Relaxed surfaces of TiPdO4 (I-4m2)

Miller indices refer to the conventional cell with roughly a = 3.9 Å, c = 9.4 Å. A slab's termination, or an adsorbate's site, needn't be the most stable one. Unless it was free, the lattice is the bulk crystal's, which may come from another functional.

A (101) slab (16 O, 4 Pd and 4 Ti atoms), relaxed in r2SCAN with the first 10 atoms held:
24
Lattice="3.8569 0 0 -1.9284 5.1397 0 0 0 27.8006" pbc="T T F"
Ti 1.928 2.245 11.658
O 0 2.604 11.803
O 1.928 4.056 12.39
Pd 0 4.453 12.552
O 1.928 1.164 13.3
O 0 4.128 14.5
Ti 1.928 0.798 15.233
O 0 1.156 15.378
O 1.928 2.608 15.966
Pd 0 3.006 16.127
O 1.928 2.163 7.271
O 0 4.246 8.023
Ti 1.928 3.711 8.189
O 0 0.525 8.713
Pd 1.928 0.936 8.865
O 1.928 2.761 9.744
O 1.928 0.472 10.874
O 0 4.865 16.846
O 0 2.77 18.074
Ti 0 4.544 18.941
O 1.928 4.93 18.936
Pd 0 1.65 19.628
O 1.928 1.238 19.754
O 0 3.459 20.368

A (100) slab (24 O, 6 Pd and 6 Ti atoms), relaxed in r2SCAN:
36
Lattice="3.8569 0 0 0 9.5284 0 0 0 24.3422" pbc="T T F"
O 0 1.901 7.05
O 1.928 0.263 7.304
Pd 1.928 2.271 7.34
O 1.928 4.235 7.274
O 0 7.662 7.343
Ti 0 9.431 7.64
Ti 1.928 4.807 8.968
O 0 5.247 9.107
O 1.928 2.813 9.199
O 1.928 6.783 9.23
Pd 0 7.216 9.28
O 0 9.245 9.427
O 1.928 4.375 11.044
O 0 1.958 11.225
Pd 1.928 2.373 11.154
O 0 7.614 11.275
O 1.928 0.394 11.371
Ti 0 0.015 11.487
Ti 1.928 4.779 12.855
O 0 5.159 12.971
O 1.928 2.85 13.067
O 1.928 6.722 13.118
Pd 0 7.138 13.188
O 0 9.139 13.298
O 1.928 4.481 14.915
O 0 2.018 15.113
Pd 1.928 2.452 15.063
O 0 7.577 15.144
O 1.928 0.483 15.235
Ti 0 0.043 15.374
Ti 1.928 4.667 16.702
O 1.928 2.898 16.999
O 0 5.027 17.038
Pd 0 7.035 17.002
O 0 8.999 17.068
O 1.928 6.665 17.292

A (112) slab (20 O, 5 Pd and 5 Ti atoms), relaxed in r2SCAN:
30
Lattice="5.4544 0 0 0 5.4895 0 0 0 26.1504" pbc="T T F"
O 1.891 5.287 7.395
O 2.832 2.481 7.453
Ti 2.611 4.018 8.433
Pd 1.568 1.414 8.453
O 1.303 3.168 9.41
O 5.269 1.197 9.546
O 4.142 3.911 9.634
O 2.374 0.286 9.771
Pd 4.081 0.105 10.689
Ti 5.355 2.816 10.723
O 0.025 4.536 11.633
O 4.03 1.827 11.691
O 1.299 2.427 12.085
O 2.817 5.189 12.203
Ti 2.64 1.425 13.075
Pd 1.364 4.17 13.075
O 2.817 3.15 13.948
O 1.299 0.423 14.065
O 4.03 1.022 14.459
O 0.025 3.803 14.517
Ti 5.355 0.034 15.427
Pd 4.081 2.745 15.461
O 2.374 2.564 16.379
O 4.142 4.429 16.516
O 5.269 1.653 16.604
O 1.303 5.172 16.74
Pd 1.568 1.436 17.697
Ti 2.611 4.322 17.717
O 2.832 0.369 18.697
O 1.891 3.052 18.756

A (213) slab (28 O, 7 Pd and 7 Ti atoms), relaxed in r2SCAN with the first 16 atoms held:
42
Lattice="5.4895 0 0 1.3549 8.5171 0 0 0 26.0578" pbc="T T F"
O 1.767 4.958 11.129
Ti 1.425 0.647 11.313
Pd 4.17 1.956 11.692
O 5.22 6.156 11.897
O 3.12 0.377 12.245
O 2.438 7.472 12.256
O 0.412 1.681 12.645
Ti 1.425 5.886 12.829
Pd 4.17 7.196 13.208
O 3.865 2.878 13.413
O 1.083 4.194 13.771
O 3.12 5.617 13.761
O 5.902 6.921 14.161
Ti 5.56 2.609 14.345
Pd 2.815 3.919 14.724
O 3.865 8.118 14.929
O 2.472 7.299 7.357
O 5.261 8.224 7.569
Ti 4.006 7.201 8.348
Pd 1.393 8.222 8.679
O 1.196 4.148 8.814
O 3.884 5.324 9.025
O 5.748 7.02 9.628
O 3.168 8.201 9.662
Ti 2.666 3.988 9.878
Pd 5.552 5.147 10.112
O 5.258 0.968 10.308
O 2.456 2.219 10.657
O 4.488 3.609 10.671
O 5.232 0.924 15.231
O 1.732 2.421 15.421
O 4.502 3.558 15.712
Ti 5.561 7.982 15.982
O 2.633 5.252 16.138
Pd 1.466 0.6 16.194
O 5.205 6.235 16.804
O 1.756 7.683 17.033
O 3.174 0.399 17.112
Ti 4.369 4.682 17.324
Pd 1.489 5.695 17.594
O 5.917 4.182 18.18
O 3.097 5.066 18.53
